Relaxed surfaces of NiMo3Si4 (R3)

Miller indices refer to the conventional cell with roughly a = 6.8 Å, c = 8.2 Å. A slab's termination, or an adsorbate's site, needn't be the most stable one. Unless it was free, the lattice is the bulk crystal's, which may come from another functional.

A (10-11) slab (9 Mo, 3 Ni and 12 Si atoms), relaxed in r2SCAN with the first 8 atoms held:
24
Lattice="4.7787 0 0 -0.0637 4.7782 0 0 0 27.589" pbc="T T F"
Ni 0.574 0.582 12.068
Si 1.446 3.092 12.072
Si 3.073 0.574 12.973
Mo 3.982 2.922 13.152
Mo 1.581 4.004 14.422
Si 0.533 1.454 14.578
Mo 2.869 1.62 15.521
Si 3.914 3.967 15.499
Si 1.529 2.752 7.472
Ni 0.562 0.628 7.71
Si 3.039 0.707 8.085
Mo 3.981 3.037 8.364
Mo 1.652 4.08 9.659
Si 0.611 1.606 9.838
Si 3.972 4.047 10.706
Mo 2.946 1.682 10.761
Ni 0.527 0.526 16.832
Si 1.397 3.029 16.847
Si 2.979 0.462 17.722
Mo 3.927 2.813 17.938
Si 0.558 1.329 19.324
Mo 1.512 3.855 19.261
Mo 2.873 1.752 20.031
Si 3.864 4.22 20.197

A (11-20) slab (24 Mo, 8 Ni and 32 Si atoms), relaxed in r2SCAN with the first 24 atoms held:
64
Lattice="4.7787 0 0 -0.2547 13.4234 0 0 0 28.1859" pbc="T T F"
Mo 2.933 4.108 11.737
Si 1.446 6.042 11.668
Mo 2.805 10.819 11.737
Si 1.319 12.754 11.668
Mo 3.982 6.692 12.547
Mo 3.855 13.403 12.547
Mo 1.709 1.644 12.669
Mo 1.581 8.356 12.669
Si 4.042 2.384 13.451
Ni 0.574 4.276 13.451
Si 3.914 9.096 13.451
Ni 0.447 10.988 13.451
Si 3.073 4.915 14.093
Si 2.945 11.627 14.093
Si 0.533 6.675 14.594
Si 0.406 13.387 14.594
Mo 2.996 0.752 15.138
Si 1.51 2.687 15.069
Mo 2.869 7.463 15.138
Si 1.383 9.398 15.069
Mo 4.046 3.336 15.948
Mo 3.919 10.048 15.948
Mo 1.645 5 16.071
Mo 1.518 11.712 16.071
Si 3.901 5.271 7.749
Si 0.722 0.514 7.806
Si 0.488 7.351 7.818
Mo 2.862 7.476 8.411
Si 1.453 9.527 8.392
Mo 3.119 0.612 8.456
Si 1.653 2.62 8.598
Mo 4.045 3.284 9.137
Mo 1.636 5.095 9.125
Mo 3.814 10.149 9.132
Mo 1.518 11.798 9.291
Si 3.979 5.74 10.134
Ni 0.497 7.685 10.144
Si 3.917 12.444 10.125
Ni 0.661 0.993 10.162
Si 3.145 1.523 10.724
Si 3.008 8.296 10.704
Si 0.62 3.341 11.18
Si 0.476 10.032 11.156
Si 3.974 5.772 16.834
Si 3.846 12.508 16.826
Ni 0.671 0.917 16.855
Ni 0.595 7.606 16.941
Si 3.17 1.528 17.51
Si 3.053 8.214 17.493
Si 0.754 3.177 17.831
Si 0.516 9.927 17.939
Mo 2.823 10.816 18.377
Mo 3.023 4.099 18.541
Si 1.188 12.724 18.547
Si 1.586 6.098 18.677
Mo 4.034 6.65 19.276
Mo 1.76 1.619 19.455
Mo 3.639 13.156 19.471
Mo 1.776 8.51 19.559
Ni 0.499 4.273 19.731
Ni 0.514 10.975 20.008
Si 4.145 2.271 20.059
Si 4.158 8.99 20.275
Si 2.928 10.993 20.867

A (01-12) slab (24 Mo, 8 Ni and 32 Si atoms), relaxed in r2SCAN with the first 24 atoms held:
64
Lattice="6.8029 0 0 0 9.5573 0 0 0 28.0034" pbc="T T F"
Mo 1.715 1.91 12.067
Mo 1.715 6.688 12.067
Ni 0 4.268 12.236
Ni 0 9.047 12.236
Si 6.161 1.77 12.875
Si 6.161 6.548 12.875
Mo 4.184 3.197 12.959
Mo 4.184 7.976 12.959
Si 3.401 0.865 13.699
Si 3.401 5.643 13.699
Si 1.784 3.396 14.002
Si 1.784 8.175 14.002
Si 5.661 4.309 14.635
Si 5.661 9.088 14.635
Mo 0.904 0.86 14.651
Mo 0.904 5.639 14.651
Mo 5.116 1.973 15.423
Mo 5.116 6.752 15.423
Ni 3.401 4.332 15.591
Ni 3.401 9.11 15.591
Si 2.76 1.833 16.231
Si 2.76 6.612 16.231
Mo 0.782 3.261 16.315
Mo 0.782 8.04 16.315
Si 2.318 7.664 7.583
Mo 0.946 0.364 8.132
Si 5.482 4.162 8.116
Mo 0.836 5.43 8.074
Si 5.492 8.932 8.078
Mo 5.132 1.781 8.794
Mo 5.022 6.573 8.782
Ni 3.416 9.038 9.038
Ni 3.366 4.133 9.067
Si 2.731 1.75 9.419
Mo 0.749 3.222 9.489
Si 2.645 6.307 9.57
Mo 0.726 7.965 9.587
Si 0.039 0.887 10.386
Si 0.011 5.619 10.37
Si 5.188 3.347 10.662
Si 5.124 8.141 10.65
Mo 4.3 0.853 11.292
Si 2.271 4.207 11.289
Mo 4.315 5.61 11.301
Si 2.268 9.024 11.304
Si 0.041 0.948 17.065
Si 0.027 5.721 17.052
Si 5.133 8.235 17.341
Si 5.173 3.394 17.397
Si 2.305 4.409 17.797
Mo 4.324 0.921 17.949
Mo 4.382 5.688 17.999
Si 2.189 9.2 18.115
Mo 1.799 2.15 18.82
Mo 1.838 6.786 18.827
Ni 6.742 9.153 18.837
Ni 6.767 4.39 18.893
Si 6.194 6.868 19.42
Si 6.172 1.963 19.477
Mo 4.035 8.082 19.606
Mo 4.09 3.368 19.678
Si 1.852 4.438 20.174
Si 4.004 0.979 20.461
Si 3.82 5.804 20.568

A (21-31) slab (15 Mo, 5 Ni and 20 Si atoms), relaxed in r2SCAN with the first 16 atoms held:
40
Lattice="4.7787 0 0 -0.191 10.6266 0 0 0 25.8406" pbc="T T F"
Mo 2.933 1.174 11.033
Mo 1.518 9.168 11.128
Si 3.009 5.453 11.375
Si 1.446 3.029 11.587
Si 3.85 9.619 12.106
Si 0.47 6.96 12.413
Mo 3.982 3.363 12.628
Ni 0.574 0.785 12.711
Mo 2.805 7.533 13.181
Mo 1.581 4.9 13.276
Si 3.073 1.185 13.524
Si 1.319 9.388 13.735
Si 3.914 5.351 14.254
Si 0.533 2.692 14.561
Mo 3.855 9.721 14.776
Ni 0.447 7.144 14.86
Si 1.455 0.749 7.727
Si 0.502 5.459 8.409
Mo 3.874 1.367 8.476
Ni 0.358 9.539 8.712
Mo 1.574 2.899 9.012
Mo 2.898 5.437 8.992
Si 2.817 9.73 9.058
Si 1.489 7.533 9.241
Si 3.952 3.334 9.984
Si 0.603 0.685 10.303
Mo 3.866 7.616 10.298
Ni 0.491 5.061 10.725
Mo 2.857 3.291 15.418
Mo 1.643 0.593 15.574
Si 1.418 5.265 15.74
Si 2.952 7.487 15.658
Si 3.976 1.219 16.479
Ni 0.452 3.024 16.709
Si 0.514 8.953 16.653
Mo 3.945 5.278 16.957
Mo 2.83 9.648 17.142
Mo 1.581 6.949 17.619
Si 1.697 4.408 17.923
Si 3.946 7.538 18.197

A (3-1-21) slab (15 Mo, 5 Ni and 20 Si atoms), relaxed in r2SCAN with the first 8 atoms held:
40
Lattice="4.7787 0 0 0.191 10.6266 0 0 0 23.886" pbc="T T F"
Si 4.105 3.098 11.587
Mo 3.124 8.373 11.615
Mo 4.173 5.665 11.674
Si 3.136 0.495 11.789
Si 0.788 9.294 11.878
Mo 1.772 4.05 12.091
Ni 0.638 1.306 12.192
Si 1.637 6.562 12.299
Si 4.384 5.266 7.349
Si 0.583 0.005 7.379
Mo 3.194 10.231 7.4
Mo 4.249 7.826 7.464
Mo 1.999 5.941 7.799
Si 2.092 1.889 7.947
Si 1.804 8.385 8.082
Ni 0.638 3.489 8.349
Mo 4.167 1.401 9.383
Mo 3.109 4.088 9.404
Si 4.233 9.433 9.536
Si 3.323 6.845 9.634
Si 0.796 5.156 9.815
Mo 1.882 10.416 9.893
Ni 0.821 7.646 10.057
Si 1.641 2.283 10.307
Si 4.256 7.402 13.739
Mo 3.003 2.007 13.796
Mo 4.195 9.948 13.797
Si 3.164 4.819 13.949
Si 0.657 2.972 14.046
Ni 0.691 5.539 14.28
Mo 1.925 8.269 14.299
Si 1.494 0.176 14.406
Mo 3.001 6.393 15.85
Mo 3.891 3.47 15.949
Si 4.191 0.945 15.994
Mo 1.766 2.051 16.241
Si 0.597 7.145 16.226
Si 3.245 9.261 16.216
Ni 0.802 9.663 16.235
Si 1.442 4.529 16.401
